Relaxed surfaces of Nb3Co3C (Fd-3m)

Miller indices refer to the conventional cell with roughly a = 11.4 Å. A slab's termination, or an adsorbate's site, needn't be the most stable one. Unless it was free, the lattice is the bulk crystal's, which may come from another functional.

A (111) slab (8 C, 24 Co and 24 Nb atoms, net moment 36.4 μB), relaxed in r2SCAN with the first 21 atoms held:
56
Lattice="8.0423 0 0 -4.0211 6.9648 0 0 0 26.3957" pbc="T T F"
Nb 4.481 0.266 11.549
Nb 7.582 0.266 11.549
Nb 6.032 2.951 11.549
C 0 2.322 11.994
C 4.021 2.322 11.994
Co -2.011 5.804 11.994
C 2.011 5.804 11.994
Nb 2.011 1.692 12.439
Nb 0.46 4.378 12.439
Nb 3.561 4.378 12.439
Co -2.011 4.39 13.956
Co -3.236 6.511 13.956
Co -0.786 6.511 13.956
Nb -0.46 2.056 14.081
Nb 4.481 2.056 14.081
Nb 2.011 6.335 14.081
Co 2.011 3.482 14.598
Co 2.011 1.161 15.277
C 6.032 1.161 15.277
Co 0 4.643 15.277
Co 4.021 4.643 15.277
Co -0.73 1.9 7.61
Co 4.751 1.9 7.61
Co 2.011 6.647 7.61
Nb 2.011 1.508 7.669
Nb 0.3 4.47 7.669
Nb 3.721 4.47 7.669
Co -2.011 5.804 7.951
C 2.011 3.482 8.487
Co -2.011 3.537 8.7
Co -3.974 6.938 8.7
Co -0.047 6.938 8.7
Co 6.032 1.161 9.491
Nb 0.47 2.593 9.857
Nb 3.551 2.593 9.857
Nb 2.011 5.261 9.857
Co 2.011 0.281 10.06
Co -0.762 5.083 10.06
Co 4.783 5.083 10.06
Co -2.011 5.804 15.982
Nb 4.472 0.26 16.45
Nb 7.592 0.26 16.45
Nb 6.032 2.962 16.45
Co 0.779 2.772 16.643
Co 3.242 2.772 16.643
Co 2.011 4.904 16.643
Nb 2.011 0.58 18.033
Nb -0.503 4.934 18.033
Nb 4.525 4.934 18.033
Co 2.011 3.482 18.576
C -2.011 3.55 18.704
C -3.963 6.931 18.704
C -0.059 6.931 18.704
Nb -0.485 2.041 18.799
Nb 4.506 2.041 18.799
Nb 2.011 6.364 18.799

A (110) slab (12 C, 36 Co and 36 Nb atoms, net moment 56.4 μB), relaxed in r2SCAN with the first 28 atoms held:
84
Lattice="8.0423 0 0 0 11.3735 0 0 0 25.6184" pbc="T T F"
Co 2.011 5.131 11.411
Co 6.032 6.242 11.411
Nb 4.481 1.422 11.737
Nb 7.582 1.422 11.737
Nb 0.46 9.952 11.737
Nb 3.561 9.952 11.737
Co 2.011 2.843 12.197
C 6.032 2.843 12.197
C 2.011 8.53 12.197
Co 6.032 8.53 12.197
Nb 4.481 4.265 12.657
Nb 7.582 4.265 12.657
Nb 0.46 7.108 12.657
Nb 3.561 7.108 12.657
Co 2.011 0.556 12.982
Co 6.032 10.818 12.982
Co 0 0 14.207
Co 4.021 0 14.207
Nb 6.032 2.072 14.207
Co 0.786 2.288 14.207
Co 3.236 2.288 14.207
Nb 2.011 4.916 14.207
C 0 5.687 14.207
C 4.021 5.687 14.207
Nb 6.032 6.458 14.207
Co 4.807 9.086 14.207
Co 7.257 9.086 14.207
Nb 2.011 9.301 14.207
Co 2.011 0.596 7.592
Co 6.032 10.778 7.592
C 6.032 2.952 7.983
Nb 4.306 4.245 7.985
Nb 7.758 4.245 7.985
Nb 0.285 7.129 7.985
Nb 3.737 7.129 7.985
C 2.011 8.421 7.983
Co 2.011 2.806 8.226
Co 6.032 8.567 8.226
Nb 4.569 1.478 8.665
Nb 7.494 1.478 8.665
Nb 0.548 9.895 8.665
Nb 3.473 9.895 8.665
Co 2.011 5.133 8.881
Co 6.032 6.241 8.881
Nb 2.011 0.771 10.143
Nb 6.032 10.602 10.143
C 0 0 10.167
C 4.021 0 10.167
Co 0.774 3.376 10.202
Co 3.247 3.376 10.202
Nb 6.032 3.727 10.18
Nb 2.011 7.646 10.18
Co 4.795 7.997 10.202
Co 7.268 7.997 10.202
Co 0 5.687 10.279
Co 4.021 5.687 10.279
Co 2.011 0.597 15.491
Co 6.032 10.776 15.491
Nb 4.456 4.219 15.732
Nb 7.607 4.219 15.732
Nb 0.435 7.155 15.732
Nb 3.586 7.155 15.732
Co 2.011 2.902 16.22
Co 6.032 8.472 16.22
C 6.032 2.822 16.259
C 2.011 8.552 16.259
Nb 4.466 1.38 16.66
Nb 7.597 1.38 16.66
Nb 0.445 9.993 16.66
Nb 3.576 9.993 16.66
Co 2.011 5.263 16.973
Co 6.032 6.11 16.973
Co 0 5.687 17.983
Co 4.021 5.687 17.983
Nb 2.011 0.752 18.088
Co 0.736 3.466 18.102
Co 3.285 3.466 18.102
Nb 6.032 3.809 18.093
Nb 2.011 7.565 18.093
Co 4.757 7.907 18.102
Co 7.306 7.907 18.102
Nb 6.032 10.621 18.088
C 0 0 18.232
C 4.021 0 18.232

A (100) slab (8 C, 24 Co and 24 Nb atoms, net moment 37.9 μB), relaxed in r2SCAN with the first 21 atoms held:
56
Lattice="8.0423 0 0 0 8.0423 0 0 0 25.5027" pbc="T T F"
C 0 0 11.004
C 4.021 0 11.004
Co 0 4.021 11.004
Co 4.021 4.021 11.004
Co 6.032 2.796 11.56
Co 6.032 5.246 11.56
Nb 6.032 0 11.775
Nb 0.46 1.55 12.426
Nb 3.561 1.55 12.426
Nb 0.46 6.492 12.426
Nb 3.561 6.492 12.426
Nb 2.011 4.021 13.077
Co 4.807 4.021 13.292
Co 7.257 4.021 13.292
C 2.011 2.011 13.848
Co 6.032 2.011 13.848
C 2.011 6.032 13.848
Co 6.032 6.032 13.848
Co 4.807 0 14.403
Co 7.257 0 14.403
Nb 2.011 0 14.619
Nb 6.032 0 7.566
Co 0.696 0 7.812
Co 3.326 0 7.812
C 6.032 2.009 8.203
C 6.032 6.033 8.203
Co 2.011 1.834 8.427
Co 2.011 6.208 8.427
Co 0.873 4.021 8.805
Co 3.148 4.021 8.805
Nb 6.032 4.021 9.078
Nb 4.464 1.575 9.526
Nb 7.6 1.575 9.526
Nb 4.464 6.467 9.526
Nb 7.6 6.467 9.526
Nb 2.011 0 10.359
Co 2.011 2.78 10.544
Co 2.011 5.262 10.544
Nb 0.458 2.553 15.275
Nb 3.563 2.553 15.275
Nb 0.458 5.489 15.275
Nb 3.563 5.489 15.275
Nb 6.032 4.021 15.975
Co 6.032 1.204 16.162
Co 6.032 6.838 16.162
Co 0.07 0 16.632
Co 3.952 0 16.632
C 4.111 4.021 16.918
C 7.953 4.021 16.918
Co 2.011 1.209 17.3
Nb 2.011 4.021 17.308
Co 2.011 6.833 17.3
Nb 4.466 2.147 17.858
Nb 7.598 2.147 17.858
Nb 4.466 5.895 17.858
Nb 7.598 5.895 17.858

A (311) slab (12 C, 36 Co and 36 Nb atoms, net moment 57.4 μB), relaxed in r2SCAN with the first 36 atoms held:
84
Lattice="8.0423 0 0 -4.0211 13.3366 0 0 0 24.8551" pbc="T T F"
Nb 0.46 2.841 10.607
Nb 3.561 2.841 10.607
Co 0 0 10.839
Co 4.021 0 10.839
Co -2.011 6.668 10.839
C 2.011 6.668 10.839
Co -2.011 11.992 10.819
Co 6.032 1.345 10.859
Nb 0.46 10.496 11.072
Nb 3.561 10.496 11.072
Co 2.011 0.871 11.864
Nb 6.032 3.966 11.856
Nb 0.46 5.646 11.929
Nb 3.561 5.646 11.929
Co -0.786 8.25 12.199
Co 4.807 8.25 12.199
Nb 2.011 8.158 12.394
C 0 3.637 12.554
C 4.021 3.637 12.554
Co -2.011 10.306 12.554
C 2.011 10.306 12.554
Nb 2.011 12.453 12.714
Co -3.236 12.361 12.909
Co -0.786 12.361 12.909
Nb -0.46 1.629 13.179
Nb 4.481 1.629 13.179
Co 6.032 6.403 13.244
Nb 2.011 3.309 13.251
Nb 0.46 10.116 14.036
Nb 3.561 10.116 14.036
Co 2.011 5.93 14.248
Co 2.011 0.606 14.268
C 6.032 0.606 14.268
Co 0 7.274 14.268
Co 4.021 7.274 14.268
Co -2.011 8.619 14.288
Co 6.032 4.878 7.505
Co 0.171 5.821 7.581
Co 3.85 5.821 7.581
C -2.011 12.639 7.64
Co 2.01 12.616 7.581
Co 2.011 7.291 7.692
Nb 0.159 3.185 7.87
Nb 3.862 3.185 7.87
Nb 2.011 9.941 8.531
Co -2.01 6.888 8.554
Nb -0.431 11.786 8.558
Nb 4.452 11.786 8.557
Co 4.82 0.955 8.785
Co 7.243 0.955 8.784
C 2.011 2.971 8.909
C -0.063 9.712 8.992
C 4.084 9.712 8.992
Nb 2.01 0.817 9.091
Co 6.032 3.018 9.129
Nb 2.011 5.118 9.298
Co -0.766 5.064 9.566
Co 4.787 5.064 9.566
Nb 0.439 7.738 9.701
Nb 3.582 7.738 9.701
Co 2.011 12.423 9.84
Nb -2.011 9.481 9.855
Nb -0.521 4.457 14.541
Nb 4.542 4.457 14.541
Nb -2.011 11.189 15.26
Nb 0.449 12.848 15.332
Nb 3.573 12.848 15.332
Co 2.011 8.208 15.424
Co 0.75 2.17 15.685
Co 3.272 2.17 15.685
Nb 6.032 2.193 15.677
Co 2.011 4.218 15.875
Nb 6.032 6.432 15.98
C -0.096 10.901 16.17
C 4.117 10.901 16.17
C 6.032 4.282 16.327
Co 0.826 6.334 16.334
Co 3.195 6.334 16.334
Nb -0.485 8.808 16.397
Nb 4.506 8.808 16.397
Nb 2.01 10.618 16.418
Co 2.011 0.437 16.519
Nb -0.074 4.083 17.164
Nb 4.095 4.083 17.164
